Relaxed surfaces of PdSiSe3 (P4212)

Miller indices refer to the conventional cell with roughly a = 7.0 Å, c = 9.7 Å. A slab's termination, or an adsorbate's site, needn't be the most stable one. Unless it was free, the lattice is the bulk crystal's, which may come from another functional.

A (110) slab (8 Pd, 24 Se and 8 Si atoms), relaxed in r2SCAN with the first 8 atoms held:
40
Lattice="9.6072 0 0 0 10.0778 0 0 0 24.3578" pbc="T T F"
Se 1.765 0.129 11.39
Se 4.804 5.039 11.37
Se 7.842 9.949 11.39
Pd 1.795 2.519 12.179
Pd 7.813 7.558 12.179
Se 4.804 0 12.987
Se 1.765 4.91 12.968
Se 7.842 5.168 12.968
Se 4.641 5.002 7.895
Se 7.946 9.646 7.917
Se 1.654 9.7 7.946
Pd 0.04 7.824 8.53
Se 4.877 1.461 9.23
Se 7.776 3.298 9.312
Si 6.224 4.868 9.562
Si 6.354 9.791 9.592
Si 3.262 9.94 9.602
Pd 9.59 0.174 9.697
Si 3.236 5.016 9.701
Se 1.752 3.243 9.796
Pd 9.547 4.925 9.834
Se 4.726 8.203 9.76
Se 7.817 6.655 9.85
Se 1.646 6.677 10.05
Se 7.961 1.638 14.308
Se 1.79 1.616 14.507
Pd 0.06 9.964 14.523
Se 4.882 3.164 14.597
Se 7.855 8.282 14.562
Pd 0.017 5.213 14.661
Si 6.371 10.055 14.656
Si 3.253 4.752 14.766
Si 6.345 4.901 14.755
Si 3.383 9.907 14.796
Se 1.831 8.337 15.045
Se 4.73 6.5 15.128
Pd 9.568 2.785 15.828
Se 1.661 4.608 16.441
Se 7.954 4.661 16.412
Se 4.967 10.041 16.463

A (110) slab with CO added as an adsorbate (1 C, 1 O, 8 Pd, 24 Se and 8 Si atoms), relaxed in r2SCAN with the first 21 atoms held:
42
Lattice="9.6072 0 0 0 10.0778 0 0 0 24.3578" pbc="T T F"
Se 4.641 5.002 6.645
Se 7.946 9.646 6.667
Se 1.654 9.7 6.696
Pd 0.04 7.824 7.28
Se 4.877 1.461 7.98
Se 7.776 3.298 8.062
Si 6.224 4.868 8.312
Si 6.354 9.791 8.342
Pd 9.59 0.174 8.447
Si 3.262 9.94 8.352
Se 1.752 3.243 8.546
Si 3.236 5.016 8.451
Se 4.726 8.203 8.51
Pd 9.547 4.925 8.584
Se 7.817 6.655 8.6
Se 1.646 6.677 8.8
Se 1.765 0.129 10.14
Se 4.804 5.039 10.12
Se 7.842 9.949 10.14
Pd 1.795 2.519 10.929
Pd 7.813 7.558 10.929
Se 4.668 9.761 11.75
Se 1.804 4.899 11.831
Se 7.811 5.2 11.785
Se 7.769 1.685 12.765
Pd 0 0.067 13.336
Se 1.821 1.718 13.29
Se 4.827 3.221 13.343
Se 7.859 8.345 13.317
Si 6.282 10.029 13.315
Si 6.302 4.927 13.522
Pd 9.604 4.919 13.515
Si 3.296 10.001 13.571
Si 3.258 4.872 13.652
Se 4.794 6.575 13.939
Se 1.695 8.511 14.026
Pd 8.725 2.208 14.905
Se 4.972 0.101 15.172
Se 7.849 4.526 15.21
Se 1.731 4.841 15.268
C 9.586 2.202 16.629
O 0.428 2.155 17.669

A (110) slab with CO added as an adsorbate (1 C, 1 O, 8 Pd, 24 Se and 8 Si atoms), relaxed in r2SCAN with the first 21 atoms held:
42
Lattice="9.6072 0 0 0 10.0778 0 0 0 24.3578" pbc="T T F"
Se 4.641 5.002 6.645
Se 7.946 9.646 6.667
Se 1.654 9.7 6.696
Pd 0.04 7.824 7.28
Se 4.877 1.461 7.98
Se 7.776 3.298 8.062
Si 6.224 4.868 8.312
Si 6.354 9.791 8.342
Pd 9.59 0.174 8.447
Si 3.262 9.94 8.352
Se 1.752 3.243 8.546
Si 3.236 5.016 8.451
Se 4.726 8.203 8.51
Pd 9.547 4.925 8.584
Se 7.817 6.655 8.6
Se 1.646 6.677 8.8
Se 1.765 0.129 10.14
Se 4.804 5.039 10.12
Se 7.842 9.949 10.14
Pd 1.795 2.519 10.929
Pd 7.813 7.558 10.929
Se 1.788 4.839 11.846
Se 4.787 9.989 11.835
Se 7.77 5.242 11.869
Se 1.845 1.619 13.201
Se 7.94 1.691 13.288
Se 7.888 8.325 13.31
Pd 0.06 10.032 13.312
Si 6.396 10.076 13.46
Se 4.999 3.254 13.568
Si 3.269 4.713 13.617
Pd 9.583 5.036 13.565
Si 6.312 5.152 13.698
Si 3.417 9.884 13.657
Se 4.537 6.596 13.896
Se 1.792 8.395 13.904
Pd 0.323 2.457 14.92
Se 1.69 4.502 15.323
Se 7.848 5.292 15.3
Se 5.002 10.05 15.296
C 8.89 2.497 16.54
O 8.323 2.399 17.518

A (110) slab (8 Pd, 24 Se and 8 Si atoms), relaxed in r2SCAN with the first 21 atoms held:
40
Lattice="9.6072 0 0 0 10.0778 0 0 0 24.3578" pbc="T T F"
Se 4.641 5.002 6.645
Se 7.946 9.646 6.667
Se 1.654 9.7 6.696
Pd 0.04 7.824 7.28
Se 4.877 1.461 7.98
Se 7.776 3.298 8.062
Si 6.224 4.868 8.312
Si 6.354 9.791 8.342
Pd 9.59 0.174 8.447
Si 3.262 9.94 8.352
Se 1.752 3.243 8.546
Si 3.236 5.016 8.451
Se 4.726 8.203 8.51
Pd 9.547 4.925 8.584
Se 7.817 6.655 8.6
Se 1.646 6.677 8.8
Se 1.765 0.129 10.14
Se 4.804 5.039 10.12
Se 7.842 9.949 10.14
Pd 1.795 2.519 10.929
Pd 7.813 7.558 10.929
Se 1.909 4.906 11.782
Se 7.851 5.231 11.776
Se 4.757 9.787 11.878
Se 7.971 1.562 13.044
Se 1.822 1.564 13.259
Se 4.964 3.101 13.271
Se 7.887 8.238 13.348
Pd 0.077 9.912 13.325
Pd 0.085 5.173 13.44
Si 6.377 9.987 13.482
Si 3.329 4.655 13.591
Si 6.385 4.862 13.559
Si 3.373 9.84 13.704
Se 4.763 6.403 14.071
Se 1.808 8.311 14.052
Pd 9.593 2.708 14.563
Se 1.701 4.48 15.223
Se 8.019 4.59 15.179
Se 5.008 10.065 15.319

A (110) slab with CO added as an adsorbate (1 C, 1 O, 8 Pd, 24 Se and 8 Si atoms), relaxed in HSE06+D4 with the first 21 atoms held:
42
Lattice="9.6072 0 0 0 10.0778 0 0 0 24.3578" pbc="T T F"
Se 4.641 5.002 6.645
Se 7.946 9.646 6.667
Se 1.654 9.7 6.696
Pd 0.04 7.824 7.28
Se 4.877 1.461 7.98
Se 7.776 3.298 8.062
Si 6.224 4.868 8.312
Si 6.354 9.791 8.342
Pd 9.59 0.174 8.447
Si 3.262 9.94 8.352
Se 1.752 3.243 8.546
Si 3.236 5.016 8.451
Se 4.726 8.203 8.51
Pd 9.547 4.925 8.584
Se 7.817 6.655 8.6
Se 1.646 6.677 8.8
Se 1.765 0.129 10.14
Se 4.804 5.039 10.12
Se 7.842 9.949 10.14
Pd 1.795 2.519 10.929
Pd 7.813 7.558 10.929
Se 4.682 9.811 11.639
Se 1.842 4.89 11.736
Se 7.82 5.201 11.692
Se 7.785 1.696 12.683
Pd 0.006 0.067 13.225
Se 4.84 3.196 13.249
Si 6.286 10.042 13.209
Se 1.819 1.717 13.254
Se 7.863 8.366 13.261
Pd 0.026 4.947 13.392
Si 6.313 4.897 13.406
Si 3.295 10.004 13.444
Si 3.295 4.859 13.54
Se 4.825 6.563 13.782
Se 1.7 8.498 13.835
Pd 8.716 2.18 14.811
Se 4.959 0.091 15.048
Se 7.873 4.491 15.076
Se 1.754 4.862 15.136
C 0.038 2.239 16.514
O 0.543 2.224 17.519
